Relaxed structures from a DFT study of these cases:
- cleavage on the (110) plane of Fe (Im-3m)
- the (110) surface of Fe (Im-3m); cut between atomic planes 1.97 Å apart

They can include metastable forms, forms that only their symmetry keeps from distorting, and reference structures, such as a clean host or a free molecule. Many lattices were held, and may come from another functional. Learned potentials proposed many of the starting structures, and made any amorphous part.

A slab (8 Fe atoms, net moment 17.6 μB), relaxed in PBEsol with the first 2 atoms held:
8
Lattice="2.4145 0 0 -0.8048 2.2764 0 0 0 26.3" pbc="T T F"
Fe 2.413 0.001 12.164
Fe 0.803 1.139 14.136
Fe 0.806 1.144 6.271
Fe 0 0.003 8.23
Fe 0.804 1.14 10.205
Fe 2.413 0.002 16.095
Fe 0.805 1.142 18.07
Fe 0.002 0.006 20.029
